ZnAgGaSe2S (P1)

This crystal was modelled from MgAgGaSe3 (Cm; itself a constructed crystal) by replacing 33.3% of the Se by S in an ordered pattern, then replacing Mg by Zn.

How was it computed?
The geometry is from HSE06 (our DFT code, 420 eV cutoff). Values from r2SCAN (our DFT code) and the machine-learned potential PET-OMat-S follow a separate relaxation.

Computing times, on virtual CPUs of a shared AMD EPYC server
Method | k-points | One run
HSE06 (our DFT code) | 5×5×5 | 2.4 min on 8 CPUs
r2SCAN (our DFT code) | 5×5×5 | 4.2 min on 2 CPUs
G0W0@r2SCAN (VASP) | 2×2×2 | not given
PET-OMat-S | n/a | under 1 s on 1 CPU
One run is the wall time to compute the 12-atom cell from scratch, at fixed geometry with those k-points, plus any analysis of its bands, orbitals and charges, which differs between methods.

The formation energy's elemental references include the S8 molecule.

Where are the atoms?
The crystal is triclinic (P1). Its primitive cell in extended XYZ format, in Å:
12
Lattice="6.7038 -1.9855 -0.0735 4.181 1.9845 5.2198 -2.5215 -3.9676 5.2921" pbc="T T T"
Zn 7.213 -0.062 3.459
Zn 0.561 -1.925 3.543
Ga 1.244 -3.967 6.966
Ga 7.876 -1.986 6.81
Se 7.136 -3.959 8.101
Se 3.002 -1.995 2.904
Se 3.523 -0.006 6.667
Se 0.111 -3.965 4.845
S 3.479 -3.959 6.788
S 6.828 -1.99 4.762
Ag 4.205 -5.823 5.228
Ag 4.316 -2.111 5.238

What is known of its stability?
At 0 K, PET-OMat-S finds no imaginary vibration at the zone centre.

What does the calculation predict?
Method | Band gap (eV) | Formation energy (eV/atom) | Volume per atom (Å³) | Bulk modulus (GPa)
HSE06 | 1.43 | −0.683 | 23.35 | n/a
r2SCAN | 0.87 | −0.666 | 23.02 | n/a
PET-OMat-S | n/a | −0.548 | 23.85 | 54

In HSE06 the gap is nearly direct. Local-orbital LDA in the program CP2K disagrees on the band gap, giving 0.11 eV. LDA in the program VASP disagrees on the band gap, giving 0.19 eV.